Relaxed structures: C2/m CuAl(001) on F-43m ZnTe(100)

3 cells of CuAl(001) on 4 of ZnTe(100), with [130] along [01-1]; the film is strained by +2.0% and −0.1% in the plane and −0.7% along its normal. The learned potential PET-MAD placed the film on the substrate, for up to three pairs of terminations. DFT then relaxed up to 6 Å on each side of the interface, with the rest of the substrate held and the rest of the film rigid, and the same atoms of each slab alone.

The interface (45 Al, 45 Cu, 24 Te and 24 Zn atoms), relaxed in r2SCAN+rVV10:
138
Lattice="0 8.606 0 -8.606 0 0 0 0 46.08" pbc="T T F"
Zn -0.003 0.005 6.6
Te -4.299 1.874 6.644
Te -8.604 2.439 6.647
Zn -4.306 4.308 6.6
Te -8.602 6.177 6.644
Te -4.301 6.742 6.647
Zn -6.45 2.152 8.237
Zn -2.15 2.154 8.239
Zn -6.452 6.457 8.239
Zn -2.147 6.455 8.237
Te -6.468 0.002 9.774
Te -2.138 0 9.774
Te -6.441 4.303 9.774
Te -2.165 4.304 9.774
Zn -4.303 0 11.299
Zn 0 0 11.299
Zn -4.303 4.303 11.299
Zn 0 4.303 11.299
Te -4.303 2.151 12.82
Te 0 2.151 12.82
Te -4.303 6.455 12.82
Te 0 6.455 12.82
Zn -6.455 2.151 14.342
Zn -2.151 2.151 14.342
Zn -6.455 6.455 14.342
Zn -2.151 6.455 14.342
Te -6.455 0 15.863
Te -2.151 0 15.863
Te -6.455 4.303 15.863
Te -2.151 4.303 15.863
Zn -4.303 0 17.384
Zn 0 0 17.384
Zn -4.303 4.303 17.384
Zn 0 4.303 17.384
Te -8.562 2.163 18.872
Te -4.349 2.15 18.867
Te -8.578 6.434 18.926
Te -4.326 6.459 18.925
Zn -2.156 2.107 20.277
Zn -2.149 6.412 20.415
Zn -6.453 2.208 20.455
Zn -6.454 6.491 20.507
Te -1.907 0.018 21.802
Te -2.374 4.185 21.798
Te -6.466 0.09 22.017
Te -6.373 4.326 22.158
Zn -0.16 4.298 23.196
Zn -4.137 8.277 23.15
Cu -7.939 0.391 24.162
Cu -1.985 0.684 24.302
Cu -2.232 3.341 24.271
Cu -4.888 3.632 24.277
Cu -5.072 6.209 24.354
Cu -7.693 6.374 24.398
Al -6.36 2.049 25.446
Al -0.487 2.131 25.489
Al -0.62 4.973 25.6
Al -3.453 7.756 25.559
Al -3.45 4.966 25.668
Al -6.306 7.843 25.664
Al -3.582 1.984 25.782
Al -0.653 7.79 25.867
Al -6.351 4.874 26.003
Cu -4.997 0.518 27.199
Cu -7.611 0.774 27.24
Cu -7.897 3.373 27.196
Cu -1.908 3.613 27.199
Cu -2.131 6.272 27.207
Cu -4.745 6.524 27.306
Al -0.969 1.688 28.472
Cu -3.456 2.072 28.477
Al -5.949 2.451 28.467
Al -3.842 4.541 28.516
Al -0.199 5.323 28.498
Al -6.72 7.418 28.535
Cu -0.585 7.817 28.509
Al -3.064 8.212 28.514
Cu -6.327 4.932 28.566
Cu -5.047 0.489 29.802
Cu -7.916 3.358 29.802
Cu -2.179 6.226 29.802
Cu -7.651 0.736 29.878
Cu -1.914 3.604 29.878
Cu -4.782 6.473 29.878
Al -3.431 2.116 31.097
Al -6.299 4.985 31.097
Al -0.562 7.854 31.097
Al -6.304 2.095 31.32
Al -0.567 4.963 31.32
Al -3.436 7.832 31.32
Al -0.571 2.073 31.54
Al -3.44 4.942 31.54
Al -6.308 7.81 31.54
Cu -2.086 0.585 32.76
Cu -4.69 0.832 32.835
Cu -4.955 3.453 32.76
Cu -7.559 3.7 32.835
Cu -7.823 6.322 32.76
Cu -1.822 6.569 32.835
Al -6.676 1.721 34.136
Cu -0.538 2.121 34.105
Al -3.01 2.519 34.075
Al -0.939 4.59 34.136
Cu -3.407 4.99 34.105
Al -5.879 5.388 34.075
Al -3.808 7.458 34.136
Cu -6.275 7.858 34.105
Al -0.141 8.257 34.075
Cu -2.126 0.533 35.375
Cu -4.721 0.81 35.424
Cu -4.995 3.402 35.375
Cu -7.59 3.678 35.424
Cu -7.863 6.271 35.375
Cu -1.852 6.547 35.424
Al -0.511 2.149 36.606
Al -3.38 5.018 36.606
Al -6.248 7.886 36.606
Al -3.358 2.167 36.864
Al -6.227 5.036 36.864
Al -0.49 7.905 36.864
Al -6.254 2.143 37.1
Al -0.517 5.012 37.1
Al -3.385 7.881 37.1
Cu -7.775 0.618 38.388
Cu -2.038 3.487 38.388
Cu -4.907 6.356 38.388
Cu -1.708 0.949 38.451
Cu -4.577 3.817 38.451
Cu -7.446 6.686 38.451
Al -8.581 2.681 39.407
Al -2.843 5.55 39.407
Al -5.712 8.419 39.407
Al -3.741 1.784 39.586
Cu -6.169 2.225 39.562
Al -6.61 4.653 39.586
Cu -0.432 5.094 39.562
Al -0.872 7.522 39.586
Cu -3.3 7.963 39.562

The strained slab of C2/m CuAl(001) alone (45 Al and 45 Cu atoms), relaxed in r2SCAN+rVV10:
90
Lattice="0 8.606 0 -8.606 0 0 0 0 28.8" pbc="T T F"
Cu -7.966 0.418 6.786
Cu -1.91 0.735 6.849
Cu -2.228 3.286 6.785
Cu -4.779 3.604 6.849
Cu -5.097 6.154 6.785
Cu -7.647 6.473 6.849
Al -6.332 2.053 7.852
Al -0.432 2.214 7.927
Al -0.594 4.921 7.852
Al -3.3 5.083 7.927
Al -3.462 7.789 7.851
Al -6.167 7.953 7.924
Al -3.556 1.958 8.267
Al -6.424 4.828 8.269
Al -0.687 7.696 8.269
Cu -5.001 0.514 9.628
Cu -7.611 0.772 9.621
Cu -7.87 3.384 9.628
Cu -1.873 3.64 9.621
Cu -2.132 6.252 9.628
Cu -4.742 6.509 9.621
Al -5.916 2.47 10.849
Al -0.178 5.339 10.849
Al -3.047 8.208 10.849
Al -0.959 1.685 10.88
Cu -3.434 2.08 10.898
Al -3.828 4.554 10.88
Cu -6.303 4.949 10.898
Al -6.696 7.422 10.879
Cu -0.566 7.818 10.898
Cu -5.025 0.499 12.175
Cu -7.893 3.368 12.175
Cu -2.156 6.237 12.175
Cu -7.628 0.746 12.251
Cu -1.891 3.615 12.251
Cu -4.76 6.483 12.251
Al -3.408 2.126 13.47
Al -6.277 4.995 13.47
Al -0.539 7.864 13.47
Al -6.282 2.105 13.693
Al -0.544 4.973 13.693
Al -3.413 7.842 13.693
Al -0.548 2.083 13.913
Al -3.417 4.952 13.913
Al -6.286 7.82 13.913
Cu -2.063 0.595 15.132
Cu -4.932 3.463 15.132
Cu -7.801 6.332 15.132
Cu -4.668 0.842 15.207
Cu -7.536 3.711 15.207
Cu -1.799 6.579 15.207
Al -2.987 2.53 16.448
Al -5.856 5.398 16.448
Al -0.119 8.267 16.448
Al -6.654 1.731 16.508
Cu -0.515 2.131 16.477
Al -0.916 4.6 16.508
Cu -3.384 5 16.477
Al -3.785 7.468 16.508
Cu -6.253 7.868 16.477
Cu -2.103 0.543 17.747
Cu -4.972 3.412 17.747
Cu -7.841 6.281 17.747
Cu -4.698 0.82 17.796
Cu -7.567 3.688 17.796
Cu -1.83 6.557 17.796
Al -0.488 2.159 18.979
Al -3.357 5.028 18.979
Al -6.226 7.896 18.979
Al -3.336 2.178 19.236
Al -6.204 5.046 19.236
Al -0.467 7.915 19.236
Al -6.231 2.154 19.473
Al -0.494 5.022 19.473
Al -3.362 7.891 19.473
Cu -7.753 0.628 20.76
Cu -1.686 0.959 20.823
Cu -2.015 3.497 20.76
Cu -4.554 3.827 20.823
Cu -4.884 6.366 20.76
Cu -7.423 6.696 20.823
Al -8.558 2.691 21.779
Al -2.821 5.56 21.779
Al -5.689 8.429 21.779
Cu -6.146 2.235 21.935
Cu -0.409 5.104 21.935
Cu -3.277 7.973 21.935
Al -3.718 1.795 21.958
Al -6.587 4.663 21.958
Al -0.85 7.532 21.958

The interface (45 Al, 45 Cu, 24 Te and 24 Zn atoms), relaxed in r2SCAN+rVV10:
138
Lattice="0 8.606 0 -8.606 0 0 0 0 46.08" pbc="T T F"
Zn -0.003 0.005 6.641
Zn -4.306 4.308 6.641
Te -4.299 1.874 6.685
Te -8.604 2.439 6.689
Te -8.602 6.177 6.685
Te -4.301 6.742 6.689
Zn -6.45 2.152 8.278
Zn -2.15 2.154 8.28
Zn -6.452 6.457 8.28
Zn -2.147 6.455 8.278
Te -6.468 0.002 9.816
Te -2.138 0 9.816
Te -6.441 4.303 9.816
Te -2.165 4.304 9.816
Zn -4.303 0 11.341
Zn 0 0 11.341
Zn -4.303 4.303 11.341
Zn 0 4.303 11.341
Te -4.303 2.151 12.862
Te 0 2.151 12.862
Te -4.303 6.455 12.862
Te 0 6.455 12.862
Zn -6.455 2.151 14.383
Zn -2.151 2.151 14.383
Zn -6.455 6.455 14.383
Zn -2.151 6.455 14.383
Te -6.455 0 15.905
Te -2.151 0 15.905
Te -6.455 4.303 15.905
Te -2.151 4.303 15.905
Zn -4.303 0 17.426
Zn 0 0 17.426
Zn -4.303 4.303 17.426
Zn 0 4.303 17.426
Te -8.522 2.168 18.928
Te -4.311 2.151 18.913
Te -8.559 6.429 18.958
Te -4.307 6.454 18.961
Zn -2.112 2.06 20.331
Zn -2.124 6.343 20.443
Zn -6.396 2.216 20.516
Zn -6.434 6.555 20.533
Te -1.943 8.543 21.842
Te -2.367 4.128 21.855
Te -6.473 0.113 22.055
Te -6.335 4.431 22.253
Zn -0.207 4.32 23.284
Zn -4.174 8.22 23.263
Cu -8.025 0.088 24.157
Cu -1.912 0.542 24.32
Cu -2.321 3.052 24.267
Cu -4.824 3.448 24.342
Cu -5.15 5.896 24.302
Cu -7.618 6.231 24.432
Al -0.268 2.155 25.356
Al -3.933 1.407 25.462
Al -3.131 5.051 25.492
Al -1.066 7.083 25.451
Cu -3.544 7.487 25.521
Al -6.004 7.902 25.467
Cu -6.415 1.749 25.565
Cu -0.681 4.643 25.635
Al -6.856 4.179 25.657
Cu -8 0.171 26.721
Cu -2.008 0.423 26.843
Cu -2.232 3.054 26.806
Cu -5.129 5.91 26.828
Cu -4.857 3.297 26.87
Cu -7.743 6.168 26.933
Al -6.368 1.788 28.103
Al -0.636 4.677 28.133
Al -3.518 7.519 28.067
Al -0.604 1.792 28.266
Al -3.506 4.65 28.33
Al -6.38 7.54 28.323
Al -3.521 1.757 28.515
Al -0.649 7.526 28.53
Al -6.387 4.654 28.591
Cu -5.032 0.273 29.791
Cu -7.901 3.142 29.791
Cu -2.164 6.01 29.791
Cu -7.637 0.52 29.866
Cu -1.899 3.389 29.866
Cu -4.768 6.257 29.866
Cu -3.484 1.809 31.135
Al -5.957 2.208 31.106
Cu -6.353 4.678 31.135
Al -0.219 5.076 31.106
Cu -0.616 7.546 31.135
Al -3.088 7.945 31.106
Al -1.017 1.409 31.167
Al -3.885 4.278 31.167
Al -6.754 7.146 31.167
Cu -5.071 0.232 32.404
Cu -7.939 3.1 32.404
Cu -2.202 5.969 32.404
Cu -7.675 0.478 32.48
Cu -1.937 3.347 32.48
Cu -4.806 6.216 32.48
Al -3.454 1.859 33.699
Al -6.323 4.727 33.699
Al -0.585 7.596 33.699
Al -6.328 1.837 33.922
Al -0.591 4.706 33.922
Al -3.459 7.574 33.922
Al -0.595 1.815 34.142
Al -3.463 4.684 34.142
Al -6.332 7.553 34.142
Cu -2.112 0.32 35.362
Cu -4.707 0.59 35.395
Cu -4.981 3.189 35.362
Cu -7.576 3.458 35.395
Cu -7.85 6.058 35.362
Cu -1.839 6.327 35.395
Cu -0.548 1.883 36.647
Cu -3.417 4.752 36.647
Cu -6.286 7.62 36.647
Al -6.689 1.476 36.712
Al -3.019 2.28 36.672
Al -0.952 4.345 36.712
Al -5.888 5.149 36.672
Al -3.821 7.213 36.712
Al -0.15 8.017 36.672
Cu -2.124 0.304 37.976
Cu -4.724 0.572 38.021
Cu -4.993 3.172 37.976
Cu -7.593 3.44 38.021
Cu -7.862 6.041 37.976
Cu -1.856 6.309 38.021
Al -0.557 1.865 39.203
Al -3.425 4.734 39.203
Al -6.294 7.602 39.203
Al -3.331 1.964 39.55
Al -6.199 4.833 39.55
Al -0.462 7.702 39.55
Al -6.372 1.791 39.563
Al -0.634 4.66 39.563
Al -3.503 7.529 39.563

The strained slab of C2/m CuAl(001) alone (45 Al and 45 Cu atoms), relaxed in r2SCAN+rVV10:
90
Lattice="0 8.606 0 -8.606 0 0 0 0 28.8" pbc="T T F"
Cu -8.041 0.084 6.765
Cu -1.831 0.557 6.791
Cu -2.303 2.952 6.765
Cu -4.699 3.425 6.791
Cu -5.172 5.821 6.766
Cu -7.568 6.294 6.792
Al -3.916 1.34 7.818
Al -0.198 2.189 7.776
Al -6.785 4.208 7.818
Al -3.066 5.058 7.776
Al -1.048 7.077 7.818
Al -5.935 7.927 7.776
Cu -6.37 1.754 7.965
Cu -0.633 4.623 7.965
Cu -3.502 7.491 7.965
Cu -7.924 0.2 9.26
Cu -1.959 0.428 9.298
Cu -2.187 3.069 9.26
Cu -4.828 3.297 9.298
Cu -5.055 5.938 9.261
Cu -7.697 6.166 9.298
Al -6.322 1.807 10.503
Al -0.584 4.675 10.503
Al -3.453 7.544 10.503
Al -0.572 1.814 10.685
Al -3.441 4.682 10.685
Al -6.31 7.551 10.685
Al -3.484 1.772 10.924
Al -6.353 4.641 10.924
Al -0.616 7.51 10.924
Cu -4.982 0.285 12.179
Cu -7.851 3.154 12.179
Cu -2.114 6.022 12.179
Cu -7.587 0.532 12.254
Cu -1.849 3.401 12.254
Cu -4.718 6.269 12.254
Cu -3.434 1.821 13.524
Al -5.907 2.22 13.495
Cu -6.303 4.69 13.524
Al -0.169 5.088 13.495
Cu -0.566 7.558 13.524
Al -3.038 7.957 13.495
Al -0.967 1.421 13.555
Al -3.836 4.29 13.555
Al -6.704 7.158 13.555
Cu -5.021 0.243 14.793
Cu -7.889 3.112 14.793
Cu -2.152 5.981 14.793
Cu -7.625 0.49 14.869
Cu -1.887 3.359 14.869
Cu -4.756 6.228 14.869
Al -3.404 1.871 16.088
Al -6.273 4.739 16.088
Al -0.535 7.608 16.088
Al -6.278 1.849 16.311
Al -0.541 4.718 16.311
Al -3.409 7.586 16.311
Al -0.544 1.827 16.531
Al -3.413 4.696 16.531
Al -6.282 7.565 16.531
Cu -2.062 0.332 17.751
Cu -4.657 0.602 17.784
Cu -4.931 3.201 17.751
Cu -7.526 3.47 17.784
Cu -7.8 6.069 17.751
Cu -1.789 6.339 17.784
Cu -0.498 1.895 19.036
Cu -3.367 4.764 19.036
Cu -6.236 7.632 19.036
Al -6.639 1.488 19.101
Al -2.969 2.292 19.06
Al -0.902 4.357 19.101
Al -5.838 5.161 19.06
Al -3.771 7.225 19.101
Al -0.1 8.029 19.06
Cu -2.074 0.316 20.365
Cu -4.675 0.584 20.41
Cu -4.943 3.184 20.365
Cu -7.543 3.452 20.41
Cu -7.812 6.053 20.365
Cu -1.806 6.321 20.41
Al -0.507 1.877 21.591
Al -3.375 4.746 21.591
Al -6.244 7.614 21.591
Al -3.28 1.976 21.938
Al -6.149 4.845 21.938
Al -0.412 7.714 21.938
Al -6.322 1.803 21.952
Al -0.584 4.672 21.952
Al -3.453 7.54 21.952

The interface (45 Al, 45 Cu, 24 Te and 24 Zn atoms), relaxed in r2SCAN+rVV10:
138
Lattice="0 8.606 0 -8.606 0 0 0 0 48" pbc="T T F"
Te -4.298 2.135 6.893
Te -8.601 6.438 6.893
Zn -5.872 2.158 8.82
Zn -2.727 2.161 8.825
Zn -7.03 6.464 8.825
Zn -1.569 6.461 8.82
Te -6.455 0.009 10.216
Te -2.15 0.004 10.214
Te -6.453 4.307 10.214
Te -2.152 4.312 10.216
Zn 0 0.021 11.754
Zn -8.605 4.281 11.751
Zn -4.303 4.324 11.754
Zn -4.302 8.584 11.751
Te -4.303 2.151 13.265
Te 0 2.151 13.265
Te -4.303 6.455 13.265
Te 0 6.455 13.265
Zn -6.455 2.151 14.787
Zn -2.151 2.151 14.787
Zn -6.455 6.455 14.787
Zn -2.151 6.455 14.787
Te -6.455 0 16.308
Te -2.151 0 16.308
Te -6.455 4.303 16.308
Te -2.151 4.303 16.308
Zn -4.303 0 17.829
Zn 0 0 17.829
Zn -4.303 4.303 17.829
Zn 0 4.303 17.829
Te -4.303 2.151 19.351
Te 0 2.151 19.351
Te -4.303 6.455 19.351
Te 0 6.455 19.351
Zn -6.494 2.122 20.843
Zn -6.411 6.501 20.838
Zn -2.115 2.13 20.889
Zn -2.196 6.467 20.896
Te -6.534 4.322 22.313
Te -6.44 0.007 22.399
Te -2.208 4.291 22.426
Te -2.132 8.605 22.427
Zn -4.332 0.946 23.928
Zn -4.455 3.871 23.881
Zn -8.561 7.63 23.924
Zn -0.039 4.744 23.977
Te -8.291 1.96 24.709
Te -4.511 6.719 24.78
Cu -6.717 5.747 25.649
Cu -3.691 2.663 25.798
Cu -6.191 2.994 25.857
Cu -0.525 6.108 25.894
Cu -3.35 0.144 26.049
Cu -0.697 0.004 26.074
Al -2.017 4.434 26.894
Al -4.814 4.555 27.025
Al -1.97 1.696 27.225
Al -7.657 1.661 27.317
Al -7.692 7.314 27.366
Al -4.823 7.369 27.366
Al -7.785 4.484 27.472
Al -4.879 1.541 27.617
Al -2.015 7.229 27.585
Cu -0.651 2.969 28.799
Cu -3.278 3.196 28.818
Cu -3.578 5.73 28.813
Cu -6.401 0.053 28.858
Cu -0.435 0.319 28.858
Cu -6.152 5.995 28.89
Al -2.373 1.23 30.134
Al -1.628 4.845 30.094
Cu -4.858 1.597 30.182
Al -7.35 1.998 30.182
Al -5.239 4.066 30.154
Cu -7.731 4.482 30.154
Al -8.111 6.96 30.169
Cu -1.983 7.334 30.162
Al -4.457 7.715 30.197
Cu -6.454 0.012 31.444
Cu -0.717 2.88 31.444
Cu -3.585 5.749 31.444
Cu -0.452 0.258 31.52
Cu -3.321 3.127 31.52
Cu -6.189 5.995 31.52
Al -4.837 1.639 32.739
Al -7.706 4.507 32.739
Al -1.969 7.376 32.739
Al -7.711 1.617 32.962
Al -1.974 4.486 32.962
Al -4.843 7.354 32.962
Al -1.978 1.595 33.182
Al -4.846 4.464 33.182
Al -7.715 7.333 33.182
Cu -3.493 0.107 34.402
Cu -6.361 2.976 34.402
Cu -0.624 5.844 34.402
Cu -6.097 0.354 34.477
Cu -0.36 3.223 34.477
Cu -3.229 6.091 34.477
Cu -1.945 1.643 35.747
Al -4.417 2.042 35.717
Cu -4.814 4.512 35.747
Al -7.286 4.91 35.717
Cu -7.682 7.381 35.747
Al -1.548 7.779 35.717
Al -8.083 1.243 35.778
Al -2.346 4.112 35.778
Al -5.215 6.981 35.778
Cu -3.533 0.056 37.017
Cu -6.402 2.924 37.017
Cu -0.664 5.793 37.017
Cu -6.128 0.332 37.066
Cu -0.391 3.201 37.066
Cu -3.259 6.069 37.066
Al -1.918 1.671 38.248
Al -4.786 4.54 38.248
Al -7.655 7.409 38.248
Al -4.765 1.69 38.506
Al -7.634 4.558 38.506
Al -1.897 7.427 38.506
Al -7.661 1.666 38.742
Al -1.923 4.534 38.742
Al -4.792 7.403 38.742
Cu -0.576 0.141 40.03
Cu -3.445 3.009 40.03
Cu -6.314 5.878 40.03
Cu -3.115 0.471 40.093
Cu -5.984 3.34 40.093
Cu -0.246 6.208 40.093
Al -1.382 2.204 41.049
Al -4.25 5.072 41.049
Al -7.119 7.941 41.049
Al -5.148 1.307 41.228
Cu -7.576 1.748 41.204
Al -8.016 4.176 41.228
Cu -1.838 4.616 41.204
Al -2.279 7.044 41.228
Cu -4.707 7.485 41.204
